Relaxed structures: AlAs0.1875Sb0.8125/GaSb on In0.875Ga0.125As(001)

Each layer is strained to the substrate's lattice, and an alloy is one quasirandom cell.

Bulk AlAs0.1875Sb0.8125, strained in its (001) plane (AlAs0.1875Sb0.8125), relaxed in r2SCAN+rVV10:
{"group": "C2", "cell": {"a": 12.064, "b": 12.064, "c": 12.21, "beta": 90.0}, "sites": [["Al", "4c", 0.1137, 0.1247, 0.8756], ["Al", "4c", 0.1186, 0.119, 0.3673], ["Al", "4c", 0.1191, 0.8819, 0.1321], ["Al", "4c", 0.1196, 0.8826, 0.6344], ["Al", "4c", 0.1199, 0.3667, 0.1154], ["Al", "4c", 0.1262, 0.6258, 0.8772], ["Al", "4c", 0.1263, 0.3739, 0.6229], ["Al", "4c", 0.1271, 0.6254, 0.3751], ["As", "2a", 0, 0.2444, 0], ["As", "4c", 0.0005, 0.0027, 0.7529], ["Sb", "2a", 0, 0.7548, 0], ["Sb", "2b", 0, 0.2455, 0.5], ["Sb", "2b", 0, 0.7548, 0.5], ["Sb", "4c", 0.0006, 0.4975, 0.2475], ["Sb", "4c", 0.2452, 0.0003, 0.5], ["Sb", "4c", 0.2462, 0.9994, 0.9994], ["Sb", "4c", 0.248, 0.2504, 0.2483], ["Sb", "4c", 0.2481, 0.2499, 0.7531]]}

A superlattice of the two layers (24 Al, 5 As, 24 Ga and 43 Sb atoms), relaxed in r2SCAN:
96
Lattice="8.5305 0 0 0 8.5305 0 0 0 36.8479" pbc="T T T"
Al 8.519 4.265 0.732
Al 0.11 0.005 0.812
Al 4.275 4.235 0.78
Al 4.149 0.032 0.857
As 2.107 0.033 2.301
Sb 6.417 0.028 2.281
Sb 2.11 4.244 2.298
Sb 6.421 4.235 2.351
Al 2.122 6.506 3.704
Al 2.035 2.037 3.808
Al 6.402 6.432 3.834
Al 6.518 2.092 3.934
As 0.052 2.082 5.339
Sb 4.236 2.093 5.323
Sb 0.041 6.428 5.335
Sb 4.22 6.443 5.325
Al 0.027 4.154 6.741
Al 4.249 4.264 6.826
Al 4.154 0.008 6.944
Al 0.101 0.09 6.855
As 2.107 0.019 8.349
Sb 6.414 0.016 8.348
Sb 6.423 4.25 8.354
Sb 2.113 4.253 8.362
Al 2.129 2.025 9.815
Al 2.116 6.512 9.796
Al 6.397 2.112 9.939
Al 6.413 6.419 9.915
Sb 0.042 2.09 11.44
Sb 4.219 2.09 11.437
Sb 0.043 6.446 11.439
Sb 4.223 6.442 11.438
Al 0.036 4.268 12.933
Al 4.229 4.251 12.954
Al 0.103 0.003 13.07
Al 4.154 0.018 13.086
As 2.114 0.027 14.539
Sb 6.407 0.02 14.529
Sb 6.413 4.237 14.479
Sb 2.119 4.251 14.546
Al 2.035 2.032 16.044
Al 6.396 6.384 16.026
Al 2.128 6.512 15.954
Al 6.512 2.135 16.118
As 0.026 2.111 17.531
Sb 4.254 2.113 17.539
Sb 0.018 6.409 17.544
Sb 4.243 6.416 17.553
Ga 8.528 0.096 19.012
Ga 0.03 4.161 18.981
Ga 4.271 0.007 19.11
Ga 4.236 4.255 19.066
Sb 6.418 4.24 20.55
Sb 2.111 0.021 20.6
Sb 6.424 0.023 20.606
Sb 2.112 4.238 20.603
Ga 2.103 6.397 22.119
Ga 6.43 6.382 22.104
Ga 2.131 2.129 22.17
Ga 6.401 2.147 22.154
Sb 4.27 6.394 23.64
Sb 4.269 2.135 23.698
Sb 8.528 2.136 23.706
Sb 8.528 6.393 23.695
Ga 0 4.267 25.247
Ga 4.266 4.279 25.224
Ga 4.268 8.517 25.22
Ga 8.528 8.528 25.239
Sb 2.138 4.269 26.781
Sb 6.393 4.269 26.782
Sb 2.137 8.526 26.781
Sb 6.394 8.526 26.781
Ga 2.136 2.135 28.33
Ga 6.396 2.133 28.326
Ga 2.134 6.395 28.334
Ga 6.398 6.398 28.33
Sb 4.269 2.137 29.878
Sb 8.527 2.136 29.88
Sb 4.269 6.394 29.878
Sb 8.527 6.395 29.878
Ga 4.263 0 31.415
Ga 4.28 4.267 31.433
Ga 8.516 4.269 31.439
Ga 0.002 8.527 31.423
Sb 2.137 4.272 32.959
Sb 6.393 4.27 33.017
Sb 2.138 8.526 32.964
Sb 6.392 8.527 32.96
Ga 2.133 2.138 34.49
Ga 6.395 2.102 34.531
Ga 2.148 6.394 34.515
Ga 6.382 6.43 34.551
Sb 0.018 2.113 36.053
Sb 4.244 2.111 36.061
Sb 0.018 6.422 36.061
Sb 4.246 6.419 36.121
